Relaxed surfaces of Nb3BN (R-3)

Miller indices refer to the conventional cell with roughly a = 5.5 Å, c = 15.2 Å. A slab's termination, or an adsorbate's site, needn't be the most stable one. Unless it was free, the lattice is the bulk crystal's, which may come from another functional.

A (0001) slab (6 B, 6 N and 18 Nb atoms), relaxed in r2SCAN:
30
Lattice="5.4998 0 0 -2.7499 4.763 0 0 0 29.7103" pbc="T T F"
N 0 0 7.709
Nb 1.768 0.124 8.616
Nb 4.508 1.47 8.616
Nb 1.973 3.17 8.616
B 0 3.175 9.566
B 2.75 1.588 9.995
Nb 0.844 1.609 11.075
Nb -1.779 3.228 11.075
Nb 0.935 4.689 11.075
N 0 0 12.241
N 0 3.175 12.404
Nb -0.859 1.567 13.589
Nb 1.822 3.236 13.589
Nb -0.963 4.723 13.589
B 2.75 1.588 14.717
B 0 0 14.994
Nb 3.608 0.02 16.121
Nb 0.963 1.628 16.121
Nb 3.678 3.115 16.121
N 0 3.175 17.306
N 2.75 1.588 17.469
Nb -0.935 1.661 18.636
Nb 1.779 3.123 18.636
Nb -0.844 4.742 18.636
B 0 0 19.715
B 0 3.175 20.144
Nb 3.741 0.118 21.094
Nb 0.981 1.464 21.094
Nb 3.527 3.181 21.094
N 2.75 1.588 22.001

A (10-14) slab (8 B, 8 N and 24 Nb atoms), relaxed in r2SCAN:
40
Lattice="5.4998 0 0 0 8.1081 0 0 0 26.6983" pbc="T T F"
Nb 0.955 2.532 7.565
B 2.8 1.787 8.283
N 2.665 5.932 8.548
Nb 3.391 3.968 8.623
Nb 1.851 7.864 8.652
B 5.439 3.268 9.232
N 0.007 7.244 9.275
Nb 4.669 1.1 9.408
Nb 0.88 5.258 9.437
Nb 3.764 6.467 10.331
Nb 1.798 2.367 10.429
Nb 4.574 3.548 11.329
Nb 0.929 7.673 11.345
N 5.492 1.541 11.415
B 0.009 5.569 11.482
N 2.753 2.878 12.278
B 2.778 6.934 12.272
Nb 3.662 0.852 12.366
Nb 1.891 4.854 12.402
Nb 0.941 2.036 13.311
Nb 4.559 6.072 13.387
Nb 3.609 3.254 14.297
Nb 1.838 7.257 14.332
B 2.721 1.175 14.427
N 2.747 5.23 14.421
B 5.491 2.539 15.217
N 0.008 6.568 15.283
Nb 4.571 0.436 15.353
Nb 0.926 4.561 15.369
Nb 3.702 5.742 16.27
Nb 1.736 1.641 16.368
Nb 4.62 2.85 17.261
Nb 0.83 7.008 17.29
N 5.493 0.864 17.424
B 0.061 4.84 17.467
Nb 3.649 0.244 18.047
Nb 2.108 4.14 18.075
N 2.835 2.177 18.15
B 2.7 6.321 18.416
Nb 4.544 5.577 19.134

A (01-12) slab (6 B, 6 N and 18 Nb atoms), relaxed in r2SCAN:
30
Lattice="5.4998 0 0 0 5.9577 0 0 0 25.5075" pbc="T T F"
Nb 4.603 3.931 7.558
B 2.617 4.956 7.646
Nb 3.8 0.994 7.7
N 0.124 2.012 7.868
Nb 0.938 0.209 8.685
Nb 1.805 3.106 8.69
N 2.734 1.254 9.453
B 0.024 4.286 9.47
Nb 4.633 2.27 10.041
Nb 3.593 5.275 10.059
Nb 1.903 1.456 11.408
Nb 0.89 4.465 11.471
B 0.008 2.455 12.022
N 2.748 5.463 12.013
Nb 3.711 3.682 12.742
Nb 4.538 0.618 12.765
B 2.742 1.845 13.486
N 0.002 4.795 13.494
Nb 1.86 5.793 14.036
Nb 0.847 2.843 14.1
Nb 4.657 4.983 15.448
Nb 3.617 2.03 15.466
B 2.726 0.014 16.037
N 0.016 3.046 16.054
Nb 0.945 1.193 16.817
Nb 1.812 4.091 16.823
N 2.626 2.288 17.639
Nb 4.45 3.306 17.808
Nb 3.647 0.368 17.949
B 0.133 5.302 17.862

A (11-23) slab (10 B, 10 N and 30 Nb atoms), relaxed in r2SCAN with the first 20 atoms held:
50
Lattice="5.9577 0 0 2.5385 9.1814 0 0 0 25.961" pbc="T T F"
Nb 5.779 0.077 10.819
Nb 6.582 3.15 10.902
Nb 7.428 6.126 10.861
N 5.47 5.076 11.028
N 4.787 1.971 11.12
Nb 3.675 3.897 11.246
Nb 2.829 0.921 11.287
Nb 4.478 6.97 11.329
B 2.462 7.555 12.218
B 1.838 4.434 12.344
Nb 5.779 5.019 13.233
Nb 4.89 1.886 13.275
Nb 6.582 8.092 13.316
N 2.932 0.837 13.442
N 4.787 6.912 13.534
Nb 1.94 2.73 13.743
Nb 2.829 5.863 13.701
Nb 3.675 8.839 13.66
B 5.881 3.316 14.632
B 5.257 0.194 14.758
B 3.87 5.502 7.387
B 4.27 3.928 7.536
N 5.477 0.142 8.479
Nb 2.277 4.381 8.46
Nb 3.069 7.24 8.548
Nb 1.438 1.097 8.579
N 7.162 6.288 8.647
Nb 4.513 2.091 8.901
Nb 6.301 8.253 8.933
Nb 5.4 5.247 8.967
B 2.476 2.592 9.755
B 4.357 8.628 9.894
Nb 3.249 0.764 15.657
Nb 4.884 6.833 15.68
Nb 4.072 3.857 15.766
N 2.936 5.758 15.851
N 2.269 2.68 15.954
Nb 6.272 1.615 16.108
Nb 7.071 4.614 16.108
Nb 7.981 7.723 16.169
B 5.901 8.25 17.052
B 5.24 5.174 17.266
Nb 2.331 2.532 17.986
Nb 3.171 5.839 17.962
Nb 3.994 8.793 18.075
Nb 4.602 0.379 18.332
Nb 5.174 3.265 18.269
N 0.509 1.521 18.407
Nb 6.289 6.652 18.41
N 2.264 7.672 18.55

A (2-1-16) slab (12 B, 12 N and 36 Nb atoms), relaxed in r2SCAN:
60
Lattice="8.1081 0 0 -3.7305 8.765 0 0 0 24.7908" pbc="T T F"
B 3.268 1.379 7.383
Nb 5.438 0.592 7.539
Nb 2.138 6.439 7.536
B 1.761 4.238 7.645
N 7.361 1.346 7.725
Nb 3.918 3.475 7.739
N 5.846 4.276 7.914
Nb 1.125 2.084 8.085
Nb -0.301 5.015 8.228
Nb -1.083 8.146 8.242
Nb 3.944 8.598 9.236
Nb 6.442 2.696 9.254
Nb 5.243 5.694 9.334
B 3.215 6.492 9.405
N 1.576 0.658 9.631
N -0.85 6.546 9.593
B 5.585 0.642 9.702
Nb 3.572 1.601 9.871
Nb 2.298 4.448 9.927
Nb 1.13 7.311 9.928
Nb -1.709 7.887 11.112
Nb 0.858 2.035 11.167
Nb -0.467 5.043 11.158
B -1.16 2.949 11.374
N 2.86 2.935 11.389
N 1.5 5.821 11.552
B 5.523 5.822 11.566
Nb 3.506 6.719 11.712
Nb 6.085 0.906 11.822
Nb 4.831 3.73 11.779
Nb 3.277 1.447 13.012
Nb 2.023 4.27 12.968
Nb 0.871 7.223 13.079
B -1.146 8.119 13.225
N 2.877 8.121 13.239
B 1.16 2.227 13.417
N 5.248 2.242 13.402
Nb 0.467 0.133 13.633
Nb -0.858 3.142 13.624
Nb -2.022 6.054 13.679
Nb 5.81 0.728 14.864
Nb 4.536 3.575 14.92
Nb 3.248 6.63 14.863
B 2.523 4.534 15.089
N -1.576 4.519 15.16
N -2.881 7.395 15.198
B 1.163 7.45 15.385
Nb 1.666 2.48 15.537
Nb -0.865 8.248 15.457
Nb 0.433 5.344 15.555
Nb 5.461 5.795 16.548
Nb 0.301 0.162 16.563
Nb -1.125 3.093 16.706
N 2.263 0.9 16.877
B 6.347 0.938 17.145
Nb 4.19 1.701 17.052
N 0.748 3.831 17.066
Nb 2.67 4.585 17.252
Nb 2.239 7.502 17.255
B 4.84 3.798 17.408

A (2-1-13) slab (10 B, 10 N and 30 Nb atoms), relaxed in r2SCAN:
50
Lattice="5.9577 0 0 2.5385 9.1814 0 0 0 26.758" pbc="T T F"
N 4.719 8.595 7.649
B 0.939 3.056 8.194
B 7.611 6.151 8.388
Nb 6.453 8.109 8.446
Nb 5.741 4.986 8.508
Nb 4.943 2.016 8.603
Nb 3.586 7.274 8.692
Nb 1.932 1.093 8.769
Nb 2.697 4.227 8.936
N 3.919 0.564 9.734
N 4.623 3.663 9.805
Nb 6.624 3.191 10.746
Nb 5.751 0.027 10.761
Nb 7.417 6.215 10.777
B 3.498 7.262 10.871
B 1.632 1.209 11.019
Nb 3.639 2.243 11.143
Nb 4.509 5.324 11.182
Nb 5.358 8.45 11.154
N 6.455 4.812 12.128
N 7.151 7.909 12.221
Nb 3.133 7.412 13.125
Nb 1.471 1.272 13.225
Nb 2.283 4.245 13.192
B 3.496 2.326 13.341
B 4.12 5.451 13.417
Nb 6.145 6.505 13.533
Nb 4.482 0.366 13.633
Nb 5.332 3.533 13.566
N 3.003 9.05 14.537
N 1.16 2.965 14.63
Nb 3.106 2.454 15.576
Nb 3.976 5.535 15.615
Nb 4.796 8.509 15.604
B 5.984 6.568 15.739
B 4.118 0.516 15.887
Nb 6.156 1.563 15.981
Nb 6.95 4.587 16.012
Nb 7.823 7.75 15.997
N 2.992 4.115 16.953
N 3.697 7.214 17.024
Nb 4.919 3.55 17.822
Nb 5.684 6.685 17.989
Nb 4.03 0.504 18.066
Nb 2.673 5.762 18.155
Nb 1.875 2.792 18.25
Nb 3.701 8.85 18.312
B 5.962 1.627 18.37
B 6.677 4.722 18.564
N 5.435 8.365 19.109

A (11-23) slab (40 B, 40 N and 120 Nb atoms), relaxed in r2SCAN:
200
Lattice="9.5259 0 0 3.1753 22.969 0 0 0 26.9758" pbc="T T F"
B 8.084 19.929 7.701
B 2.389 14.635 8.293
B 3.208 0.597 8.4
N 7.865 6.286 8.427
N 6.2 12.077 8.427
N 4.902 17.955 8.412
N 9.468 0.5 8.533
Nb 9.287 4.652 8.496
Nb 3.367 16.503 8.495
Nb 7.997 21.943 8.528
N 6.348 0.483 8.629
Nb 6.365 4.735 8.626
N 4.801 6.227 8.568
Nb 4.79 10.501 8.63
Nb 7.821 10.478 8.573
N 3.086 11.752 8.592
Nb 6.31 16.28 8.561
N 11.213 17.772 8.572
Nb 4.705 21.981 8.616
Nb 3.474 4.589 8.654
B 1.629 5.948 8.676
Nb 1.825 10.055 8.689
Nb 4.467 13.44 8.796
Nb 10.058 15.919 8.752
Nb 11.092 21.95 8.758
Nb 7.94 1.886 8.93
Nb 4.873 1.958 8.938
Nb 6.331 7.633 8.909
Nb 10.874 12.937 8.948
Nb 9.687 19.143 8.946
Nb 1.478 1.907 8.982
Nb 9.459 7.55 8.99
Nb 3.221 7.59 8.968
Nb 7.722 13.38 9.011
Nb 3.263 19.225 8.987
Nb 6.404 19.256 8.969
B 1.563 4.187 9.584
B 8.013 15.559 9.626
B 9.477 9.764 9.71
B 4.774 15.413 9.838
B 7.889 3.847 9.942
B 6.345 9.617 9.902
B 6.369 21.312 9.86
B 3.215 21.156 10.005
Nb 7.873 5.973 10.808
Nb 6.234 11.747 10.783
Nb 4.767 17.523 10.83
Nb 7.989 17.475 10.843
Nb 6.326 0.235 10.917
Nb 3.224 0.296 10.907
Nb 9.511 0.278 10.877
Nb 4.721 5.98 10.872
Nb 3.089 11.696 10.856
Nb 11.091 17.508 10.886
N 4.75 1.869 11.011
Nb 1.576 5.978 10.965
N 3.146 7.558 11.018
Nb 9.452 11.643 10.971
N 11.028 13.242 11.009
N 9.533 19.096 11.013
N 1.605 1.745 11.097
N 9.514 7.397 11.105
N 7.893 13.147 11.102
Nb 3.074 14.785 11.148
N 6.392 18.904 11.144
Nb 3.14 3.326 11.184
Nb 1.529 8.998 11.234
Nb 9.467 14.733 11.212
Nb 6.391 14.786 11.236
Nb 6.329 3.288 11.347
Nb 9.593 3.331 11.263
Nb 4.723 9.03 11.306
Nb 7.966 8.982 11.272
Nb 4.853 20.514 11.339
Nb 7.935 20.527 11.306
Nb 11.124 20.542 11.366
B 6.337 5.385 12.24
B 4.716 11.109 12.222
B 3.174 16.856 12.212
B 9.522 16.656 12.333
B 11.125 22.616 12.284
B 3.191 5.166 12.379
B 1.579 10.877 12.367
B 7.957 22.421 12.382
Nb 4.806 1.538 13.228
Nb 3.195 7.255 13.224
Nb 7.853 13.028 13.236
Nb 11.126 12.974 13.205
Nb 9.551 18.738 13.237
Nb 1.547 1.565 13.258
Nb 6.364 7.297 13.337
Nb 9.458 7.28 13.261
Nb 4.767 13.047 13.27
Nb 3.227 18.786 13.347
Nb 6.315 18.786 13.298
Nb 7.985 1.573 13.357
N 9.527 3.148 13.437
N 7.914 8.87 13.427
N 3.162 14.448 13.437
N 6.324 14.64 13.387
N 6.375 2.982 13.549
N 4.762 8.704 13.539
N 4.776 20.373 13.539
Nb 7.925 4.555 13.639
Nb 6.303 10.279 13.619
Nb 4.711 16.035 13.629
N 11.14 20.181 13.589
Nb 4.831 4.572 13.715
Nb 3.216 10.287 13.718
Nb 9.483 10.314 13.748
Nb 11.149 16.035 13.677
Nb 7.913 16.083 13.739
Nb 3.172 21.774 13.706
Nb 9.612 21.793 13.74
Nb 1.568 4.597 13.752
Nb 6.338 21.847 13.771
B 3.184 0.975 14.609
B 1.572 6.685 14.597
B 9.508 12.4 14.594
B 7.942 18.165 14.642
B 7.951 6.467 14.736
B 6.339 12.205 14.692
B 9.573 0.743 14.754
B 4.765 17.965 14.764
Nb 7.96 8.564 15.629
Nb 3.085 14.307 15.637
Nb 6.34 14.279 15.61
Nb 9.566 2.822 15.67
Nb 3.234 2.854 15.742
Nb 6.323 2.87 15.704
Nb 4.696 8.521 15.712
Nb 9.529 14.294 15.67
Nb 11.073 20.035 15.74
Nb 1.623 8.526 15.791
N 11.072 15.917 15.832
Nb 4.864 20.036 15.828
Nb 7.997 20.088 15.764
N 4.775 4.454 15.871
N 3.158 10.107 15.878
N 9.571 21.674 15.874
Nb 4.837 0.209 16.005
N 1.617 4.294 15.958
Nb 3.187 5.874 16.011
N 9.539 9.983 15.965
N 7.931 15.725 15.963
N 6.436 21.579 15.966
Nb 1.674 0.156 16.12
Nb 9.568 5.872 16.104
Nb 4.778 11.574 16.098
Nb 7.963 11.617 16.059
Nb 11.064 11.556 16.069
Nb 3.172 17.298 16.146
Nb 6.373 17.313 16.09
Nb 9.476 17.346 16.133
Nb 8.055 0.105 16.193
Nb 6.415 5.879 16.168
B 6.399 8.005 17.033
B 4.723 13.665 16.971
B 7.944 2.235 17.074
B 11.095 13.509 17.116
B 3.164 19.408 17.138
B 4.812 2.088 17.266
B 9.451 19.262 17.35
B 3.2 7.665 17.392
Nb 1.542 4.262 18.007
Nb 4.83 4.302 17.986
Nb 3.285 9.945 17.994
Nb 9.416 9.894 18.038
Nb 6.349 9.966 18.046
Nb 4.675 15.596 17.988
Nb 11.06 15.565 18.007
Nb 7.777 15.678 18.029
Nb 9.742 21.441 17.965
Nb 6.59 21.884 18.027
Nb 7.957 4.219 18.066
Nb 6.373 12.871 18.218
Nb 7.406 18.902 18.223
Nb 3.472 21.381 18.18
Nb 9.498 1.351 18.346
Nb 2.938 1.797 18.287
B 3.134 5.904 18.3
Nb 7.923 7.117 18.35
Nb 1.289 7.263 18.321
N 7.941 11.369 18.347
N 1.677 0.1 18.384
Nb 6.467 1.374 18.403
N 9.487 5.625 18.408
N 4.821 11.352 18.443
Nb 3.234 12.84 18.36
Nb 9.467 12.878 18.448
N 6.252 17.049 18.404
Nb 11.154 18.541 18.415
N 6.424 5.566 18.549
Nb 5.001 7.2 18.48
Nb 4.571 18.318 18.481
N 11.264 22.744 18.549
B 1.555 11.255 18.576
N 3.036 16.866 18.564
B 5.55 20.186 18.683
B 9.38 14.892 19.275
